Relaxed surfaces of MoZr7TaSn15O48 (P1)

Miller indices refer to the conventional cell with roughly a = 10.5 Å, b = 10.5 Å, c = 9.1 Å, alpha = 90.0°, beta = 90.0°, gamma = 120.0°. A slab's termination, or an adsorbate's site, needn't be the most stable one. Unless it was free, the lattice is the bulk crystal's, which may come from another functional.

A (011) slab (2 Mo, 96 O, 30 Sn, 2 Ta and 14 Zr atoms, net moment 5.9 μB), relaxed in r2SCAN with the first 56 atoms held:
144
Lattice="10.5318 0 0 -5.268 12.9106 0 0 0 27.3119" pbc="T T F"
Sn 0.015 0.541 11.517
Sn 5.26 0.53 11.492
Sn -2.642 6.983 11.49
Sn 2.642 6.981 11.491
O 1.74 5.142 11.797
O 7.019 5.137 11.814
O -0.879 11.608 11.811
O 4.308 11.612 11.808
Zr 2.632 3.228 12.046
Zr 7.889 3.251 12.045
Zr -0.021 9.665 12.03
Zr 5.276 9.658 12.036
O 8.739 1.25 12.315
O 3.529 1.306 12.292
O 0.888 7.765 12.286
O 6.146 7.761 12.295
Sn 0.004 5.918 12.591
Sn 5.252 5.908 12.569
Sn -2.643 12.38 12.597
Ta 2.643 12.377 12.613
O -0.872 4.065 12.872
O 4.401 4.053 12.886
O -3.504 10.518 12.878
O 1.794 10.576 12.85
O 6.213 0.238 13.334
O 0.89 0.266 13.328
O -1.754 6.704 13.346
O 3.508 6.697 13.357
O 1.752 2.989 13.955
O 7.008 2.98 13.958
O -0.89 9.436 13.961
O 4.375 9.462 13.965
O 0.856 5.612 14.442
O 6.127 5.621 14.433
O -1.747 12.071 14.432
O 3.441 12.109 14.377
Sn -0.008 3.747 14.728
Sn 5.267 3.766 14.737
Sn -2.645 10.233 14.743
Sn 2.634 10.215 14.743
O 4.393 1.915 15.021
O 9.627 1.934 14.99
O 1.741 8.375 15.012
O 7.02 8.368 15.033
Mo 0.006 0.01 15.28
Zr 5.255 0.004 15.294
Zr 2.634 6.447 15.269
Zr 7.897 6.452 15.257
O -1.756 4.544 15.512
O 3.515 4.525 15.525
O 0.885 10.986 15.495
O -4.361 10.98 15.554
Sn 2.624 2.673 15.795
Sn 7.909 2.68 15.8
Sn -0.006 9.142 15.804
Sn 5.273 9.169 15.814
O -3.674 9.216 7.535
O -1.079 2.722 7.578
O 4.194 2.732 7.561
O 1.567 9.199 7.55
O -1.6 5.534 8.023
O 3.654 5.632 7.952
O -4.245 11.992 8.026
O 1.038 12.007 8.036
Sn 5.385 10.229 8.347
Sn 8.01 3.805 8.375
Sn 2.803 3.888 8.354
Sn 0.129 10.259 8.358
O 1.798 1.881 8.503
O 7.055 1.856 8.509
O -0.84 8.327 8.492
O 4.41 8.343 8.501
O 0.932 4.482 8.803
O -1.698 10.931 8.803
O 3.563 10.947 8.795
O 6.179 4.44 8.877
Zr -0.119 6.41 8.902
Mo 5.185 6.399 8.889
Zr -2.767 12.879 8.888
Zr 2.528 12.86 8.905
Sn 0.036 2.59 9.217
Sn 5.275 2.574 9.22
Sn -2.619 9.026 9.202
Sn 2.657 9.014 9.207
O 4.445 0.718 9.651
O 9.702 0.744 9.691
O 1.776 7.191 9.664
O 7.09 7.199 9.661
O 3.575 3.436 10.211
O 8.844 3.432 10.22
O 0.947 9.899 10.208
O 6.207 9.903 10.209
O -0.879 6.161 10.763
O 4.383 6.15 10.761
O -3.51 12.621 10.752
O 1.79 12.589 10.801
O 6.177 2.336 11.15
O 0.89 2.378 11.149
O -1.723 8.825 11.144
O 3.523 8.83 11.158
O 1.778 0.855 16.197
O 6.979 0.875 16.206
O -0.928 7.318 16.211
O 4.37 7.324 16.231
O 0.875 3.512 16.586
O 6.134 3.526 16.595
O -1.751 9.974 16.588
O 3.498 9.963 16.591
O 4.271 12.683 17.148
O 6.961 6.164 17.193
O 1.668 6.253 17.157
O -0.936 12.695 17.151
O 3.479 2.513 17.671
O 8.698 2.534 17.683
O 6.087 8.909 17.7
O 0.796 8.967 17.675
Sn 2.584 0.63 18.085
Sn 7.879 0.662 18.097
Sn -0.05 7.123 18.115
Sn 5.128 7.166 18.17
Zr 0.092 3.249 18.409
Zr 5.309 3.238 18.378
Zr -2.518 9.742 18.419
Zr 2.703 9.772 18.424
O -1.015 5.234 18.566
O 4.308 5.249 18.596
O -3.585 11.65 18.553
O 1.668 11.684 18.556
O 0.829 1.358 18.831
O 6.102 1.407 18.843
O -1.851 7.783 18.838
Ta 7.672 5.858 18.889
O 3.397 7.841 18.925
Sn 2.431 5.869 19.016
Sn -0.158 12.347 19.01
Sn 5.101 12.328 18.957
O 6.844 4.238 19.31
O 4.198 10.586 19.342
O 1.546 4.125 19.356
O -1.062 10.599 19.361
O 6.385 6.943 19.749
O 3.665 0.534 19.762
O 8.941 0.508 19.778
O 0.982 6.944 19.802

A (01-1) slab (2 Mo, 96 O, 30 Sn, 2 Ta and 14 Zr atoms, net moment 6 μB), relaxed in r2SCAN with the first 57 atoms held:
144
Lattice="10.5318 0 0 5.2632 12.9104 0 0 0 27.3116" pbc="T T F"
O 8.708 0.896 11.242
Sn 2.625 2.675 11.516
Ta 7.911 2.659 11.513
Sn 10.536 9.137 11.509
Sn 5.252 9.159 11.499
O 7.046 4.482 11.762
O 12.284 4.538 11.795
O 9.656 10.988 11.794
O 14.896 10.976 11.768
Zr 2.634 6.457 12.034
Zr 7.897 6.47 12.039
Zr 10.518 12.888 12.046
Mo 5.269 12.902 12.052
O 0.89 1.943 12.311
O 6.213 1.937 12.283
O 3.507 8.37 12.286
O 8.778 8.381 12.294
Sn 5.26 3.779 12.578
Sn 10.547 3.754 12.589
Sn 7.889 10.236 12.575
Sn 13.173 10.235 12.573
O 4.409 5.628 12.886
O 9.657 5.591 12.879
O 7.067 12.08 12.869
O 12.288 12.078 12.876
O 8.739 2.955 13.296
O 3.529 2.978 13.353
O 6.146 9.431 13.352
O 11.42 9.439 13.356
O 4.393 0.248 13.958
O 9.627 0.279 13.977
O 7.02 6.691 13.955
O 12.273 6.713 13.963
O 6.142 4.058 14.411
O 11.39 4.068 14.444
O 8.773 10.522 14.432
O 14.027 10.513 14.439
Sn 10.525 5.919 14.729
Sn 7.887 12.384 14.715
Sn 13.172 12.378 14.722
Sn 5.272 5.909 14.755
O 1.752 1.313 15.033
O 7.008 1.31 15.024
O 9.641 7.762 15.025
O 4.375 7.758 15.051
Zr 5.276 9.686 15.25
Zr 2.632 3.221 15.275
Zr 7.889 3.222 15.297
Zr 10.511 9.693 15.257
O 3.51 5.143 15.515
O 8.788 5.136 15.513
O 6.143 11.596 15.517
O 11.419 11.598 15.516
Sn 5.267 0.53 15.809
Sn 10.524 0.539 15.79
Sn 7.887 6.979 15.821
Sn 13.165 6.979 15.803
O 4.221 6.932 7.538
O 9.485 6.939 7.54
O 1.559 0.499 7.555
O 6.849 0.55 7.577
O 3.682 4.129 7.995
O 8.955 4.119 8.005
O 6.322 10.566 7.977
O 11.596 10.616 7.979
Sn 2.773 5.877 8.343
Sn 8.044 5.865 8.34
Sn 10.67 12.345 8.331
Sn 5.422 12.297 8.383
O 4.418 1.353 8.481
O 7.068 7.791 8.472
O 12.326 7.804 8.469
O 9.692 1.341 8.568
O 6.213 5.186 8.78
O 11.476 5.2 8.786
O 8.847 11.656 8.773
O 14.104 11.652 8.793
Zr 5.144 3.267 8.889
Zr 10.432 3.254 8.91
Zr 7.798 9.715 8.894
Zr 13.05 9.718 8.899
Sn 2.645 0.637 9.229
Sn 7.934 0.61 9.244
Sn 5.296 7.102 9.207
Sn 10.558 7.1 9.21
O 4.435 8.942 9.633
O 9.717 8.947 9.647
O 1.812 2.505 9.65
O 7.117 2.522 9.722
O 3.592 6.229 10.182
O 8.854 6.23 10.186
O 6.254 12.66 10.187
O 11.487 12.705 10.182
O 4.399 3.499 10.743
O 7.028 9.945 10.732
O 12.278 9.967 10.734
O 9.604 3.497 10.75
O 3.562 0.869 11.124
O 6.164 7.314 11.12
O 11.429 7.308 11.12
O 4.375 2.354 16.179
O 9.629 2.372 16.185
O 6.994 8.823 16.198
O 12.264 8.819 16.198
O 6.148 6.146 16.568
O 11.41 6.159 16.568
O 8.77 12.619 16.559
O 14.038 12.624 16.58
O 1.679 3.439 17.118
O 6.963 3.439 17.12
O 4.227 9.877 17.125
O 9.578 9.899 17.126
O 0.809 0.724 17.658
O 6.108 0.712 17.665
O 8.756 7.188 17.661
O 3.401 7.258 17.692
Sn 5.256 2.57 18.095
Sn 10.5 2.579 18.103
Sn 7.883 9.008 18.121
Ta 13.13 8.978 18.127
Mo 5.351 6.375 18.446
Zr 10.632 6.375 18.406
Zr 7.989 12.89 18.396
Zr 13.292 12.888 18.415
O 4.357 4.447 18.461
O 9.599 4.475 18.521
O 12.238 10.885 18.498
O 6.993 10.952 18.512
O 3.477 1.877 18.821
O 8.737 1.866 18.83
O 11.448 8.306 18.808
O 6.108 8.391 18.869
Sn 5.16 10.249 18.908
Sn 10.376 10.338 18.942
Sn 2.519 3.808 18.952
Sn 7.726 3.889 18.981
O 12.13 5.542 19.306
O 14.739 11.933 19.331
O 9.485 12.058 19.326
O 6.911 5.649 19.378
O 14.14 9.187 19.671
O 6.332 2.733 19.76
O 11.603 2.731 19.752
O 9.021 9.188 19.761

A (-111) slab (2 Mo, 96 O, 30 Sn, 2 Ta and 14 Zr atoms, net moment 6 μB), relaxed in r2SCAN with the first 56 atoms held:
144
Lattice="10.535 0 0 -5.2683 12.9088 0 0 0 27.3102" pbc="T T F"
Sn -0.002 0.539 11.522
Sn 5.264 0.525 11.501
Sn -2.645 6.971 11.5
Sn 2.639 6.982 11.487
O -1.741 5.137 11.795
O 3.512 5.132 11.795
O -4.389 11.595 11.795
O 0.895 11.598 11.819
Zr 7.9 3.226 12.043
Zr -0.008 9.67 12.029
Zr 5.281 9.666 12.023
Zr 2.639 3.223 12.066
O 1.76 1.315 12.271
O 7.004 1.305 12.289
O -0.89 7.757 12.289
O 4.381 7.761 12.292
Sn 0.002 5.915 12.58
Sn 5.268 5.909 12.559
Sn -2.642 12.372 12.595
Sn 2.642 12.385 12.579
O 0.871 4.063 12.866
O 6.129 4.054 12.882
O -1.756 10.515 12.878
O 3.461 10.483 12.933
O 4.393 0.247 13.348
O 9.626 0.258 13.332
O 1.753 6.701 13.345
O 7.018 6.692 13.356
O 3.526 2.984 13.956
O 8.776 2.986 13.954
O 0.953 9.44 13.973
O 6.132 9.45 13.971
O -0.856 5.61 14.435
O 4.398 5.624 14.425
O -3.46 12.086 14.441
O 1.794 12.01 14.462
Sn -0.003 3.742 14.72
Sn 5.273 3.773 14.734
Sn -2.642 10.242 14.734
Ta 2.654 10.24 14.747
O 0.904 1.932 14.991
O 6.141 1.917 15.019
O -1.756 8.382 15.01
O 3.476 8.428 14.996
Mo 0.002 0.013 15.273
Zr 5.247 0.015 15.281
Zr -2.629 6.449 15.263
Zr 2.624 6.43 15.265
O 1.752 4.539 15.503
O 7.02 4.528 15.524
O -0.863 10.981 15.504
O 4.298 10.968 15.514
Sn 2.623 2.677 15.797
Sn 7.905 2.671 15.802
Sn -0.01 9.136 15.798
Sn 5.277 9.144 15.81
O 6.275 2.757 7.534
O -1.58 9.172 7.537
O 3.656 9.194 7.533
O 1.142 2.728 7.594
O 6.912 5.665 7.929
O 1.605 5.434 8.021
O -1.05 12.001 7.985
O 4.223 11.971 8.013
Sn 7.679 3.901 8.32
Sn 5.128 10.214 8.347
Sn -0.154 10.253 8.332
O 8.67 1.84 8.412
O 3.431 1.886 8.494
Ta 2.439 3.818 8.451
O 0.821 8.27 8.471
O 6.116 8.34 8.484
O -0.937 4.431 8.734
O 4.279 4.417 8.819
O -3.578 10.942 8.784
O 1.674 10.898 8.777
Zr 0.053 6.424 8.925
Mo 5.334 6.392 8.881
Zr -2.525 12.846 8.905
Zr 2.731 12.831 8.887
Sn -0.137 2.521 9.146
Sn 5.238 2.554 9.212
Sn -2.675 9.015 9.198
Sn 2.602 8.997 9.2
O 6.075 0.702 9.643
O 0.818 0.773 9.644
O 3.408 7.165 9.64
O -1.761 7.175 9.655
O 1.706 3.513 10.141
O 6.953 3.422 10.182
O -0.952 9.882 10.18
O 4.299 9.885 10.203
O 0.858 6.147 10.726
O 6.155 6.145 10.747
O -1.763 12.6 10.748
O 3.509 12.621 10.734
O 4.345 2.347 11.122
O -0.892 2.375 11.092
O -3.522 8.818 11.133
O 1.708 8.808 11.117
O 8.761 0.849 16.178
O 3.552 0.862 16.183
O 0.911 7.332 16.184
O 6.161 7.31 16.175
O 1.783 9.987 16.532
O -0.876 3.513 16.564
O 4.378 3.517 16.559
O -3.51 9.961 16.574
O -1.673 6.248 17.118
O 3.583 6.249 17.111
O -4.294 12.672 17.135
O 0.941 12.681 17.115
O 4.436 8.943 17.641
O 1.815 2.504 17.66
O 7.063 2.496 17.658
O -0.809 8.957 17.659
Sn 2.64 0.64 18.092
Sn 7.934 0.643 18.079
Sn 0.029 7.108 18.103
Sn 5.301 7.098 18.093
Zr -0.107 3.253 18.405
Zr 5.159 3.259 18.402
Zr -2.741 9.725 18.423
Zr 2.526 9.729 18.422
O 0.947 5.215 18.518
O 6.213 5.205 18.518
O 3.574 11.644 18.531
O -1.69 11.652 18.533
O 4.417 1.351 18.823
O 9.697 1.352 18.829
O 1.8 7.818 18.829
O 7.066 7.804 18.825
Sn 2.779 5.876 18.963
Sn 8.048 5.872 18.962
Sn 0.134 12.342 18.964
Sn 5.411 12.322 18.951
O -1.574 4.139 19.311
O 3.694 4.144 19.313
O -4.221 10.575 19.324
O 1.049 10.595 19.299
O 6.854 0.499 19.749
O 1.578 0.487 19.772
O -1.056 6.961 19.764
O 4.214 6.965 19.754

A (10-1) slab (2 Mo, 96 O, 30 Sn, 2 Ta and 14 Zr atoms, net moment 6 μB), relaxed in r2SCAN with the first 60 atoms held:
144
Lattice="10.5326 0 0 5.2692 12.9101 0 0 0 27.3078" pbc="T T F"
O 6.131 5.621 11.201
O 11.395 5.612 11.209
O 8.772 12.069 11.208
O 14.003 12.064 11.212
Sn 10.531 3.747 11.501
Sn 5.268 3.769 11.505
Sn 7.91 10.227 11.501
Sn 13.162 10.239 11.503
O 4.391 1.923 11.789
O 9.633 1.934 11.763
O 6.948 8.384 11.815
O 12.304 8.39 11.807
Zr 5.265 0.003 12.046
Mo 10.529 0.012 12.048
Zr 7.91 6.43 12.04
Zr 13.16 6.443 12.036
O 3.516 4.533 12.293
O 8.776 4.538 12.28
O 6.123 10.922 12.336
O 11.411 10.985 12.299
Sn 2.635 2.672 12.58
Sn 7.906 2.67 12.569
Sn 10.536 9.137 12.579
Ta 5.276 9.179 12.586
O 4.44 7.344 12.847
O 1.801 0.832 12.871
O 7.021 0.836 12.882
O 9.668 7.288 12.882
O 6.162 3.478 13.344
O 8.772 9.914 13.339
O 14.121 9.91 13.342
O 11.419 3.479 13.353
O 7.015 6.228 13.968
O 12.289 6.219 13.955
O 14.897 12.631 13.976
O 9.655 12.661 13.966
O 3.507 2.393 14.437
O 8.768 2.394 14.436
O 6.094 8.874 14.384
O 11.403 8.858 14.428
Sn 2.623 0.535 14.716
Sn 7.91 0.529 14.721
Sn 5.263 6.983 14.73
Sn 10.536 7 14.75
O 9.648 5.148 15.026
O 4.367 5.151 15.02
O 7.021 11.596 15.024
O 12.279 11.598 15.027
Zr 10.534 3.228 15.245
Zr 5.269 3.229 15.261
Zr 7.918 9.698 15.285
Zr 13.156 9.689 15.296
O 0.883 1.316 15.522
O 6.161 1.311 15.52
O 3.527 7.771 15.493
O 8.772 7.778 15.501
Sn 2.618 5.937 15.821
Sn 7.906 5.932 15.825
Sn 5.264 12.374 15.791
Sn 10.535 12.389 15.809
O 4.225 5.984 7.565
O 9.495 5.982 7.567
O 6.849 12.426 7.578
O 12.123 12.408 7.589
O 6.328 2.334 7.985
O 1.062 2.351 7.984
O 3.693 8.795 8.02
O 8.96 8.8 7.995
Sn 5.414 0.598 8.35
Sn 8.049 7.061 8.344
Sn 10.684 0.615 8.376
Sn 13.31 7.053 8.355
O 7.068 5.133 8.509
O 12.332 5.135 8.515
O 9.683 11.587 8.529
O 14.966 11.575 8.532
O 3.588 1.281 8.794
O 8.842 1.275 8.79
O 6.221 7.732 8.804
O 11.481 7.727 8.812
Zr 2.534 3.207 8.898
Zr 7.798 3.205 8.897
Zr 5.166 9.679 8.899
Zr 10.432 9.679 8.898
Sn 5.301 5.835 9.239
Sn 10.563 5.833 9.246
Sn 7.916 12.311 9.265
Sn 13.204 12.298 9.27
O 4.458 3.984 9.649
O 9.716 3.987 9.646
O 7.075 10.433 9.677
O 12.348 10.424 9.652
O 6.209 0.242 10.2
O 0.974 0.267 10.192
O 3.59 6.694 10.2
O 8.843 6.699 10.2
O 1.771 2.976 10.738
O 7.022 2.963 10.734
O 9.657 9.4 10.739
O 4.43 9.388 10.78
O 1.718 4.09 16.186
O 6.988 4.093 16.218
O 4.362 10.545 16.193
O 9.641 10.562 16.18
O 3.503 0.297 16.568
O 8.761 0.294 16.588
O 6.138 6.761 16.569
O 11.411 6.768 16.566
O 4.309 3.027 17.135
O 6.936 9.481 17.105
O 12.233 9.479 17.129
O 9.599 2.945 17.17
O 3.475 5.738 17.66
O 8.694 5.683 17.674
O 6.073 12.197 17.657
O 11.376 12.204 17.668
Sn 2.591 3.915 18.109
Sn 5.223 10.35 18.108
Sn 10.515 10.338 18.101
Sn 7.776 3.943 18.163
Zr 7.979 0.014 18.397
Zr 2.72 0.053 18.406
Zr 5.352 6.544 18.416
Mo 10.609 6.517 18.441
O 4.32 8.463 18.533
O 9.616 8.476 18.463
O 1.638 1.98 18.564
O 6.949 2.034 18.587
O 11.333 4.516 18.806
O 8.741 11.057 18.812
O 13.999 11.095 18.83
Ta 10.331 2.674 18.869
O 6.04 4.619 18.91
Sn 7.777 9.113 18.943
Sn 5.077 2.646 18.989
Sn 12.973 9.004 18.991
O 4.206 0.894 19.327
O 9.5 1.022 19.281
O 6.854 7.385 19.302
O 12.166 7.256 19.4
O 9.017 3.704 19.744
O 6.336 10.197 19.748
O 3.635 3.706 19.789
O 11.605 10.198 19.76
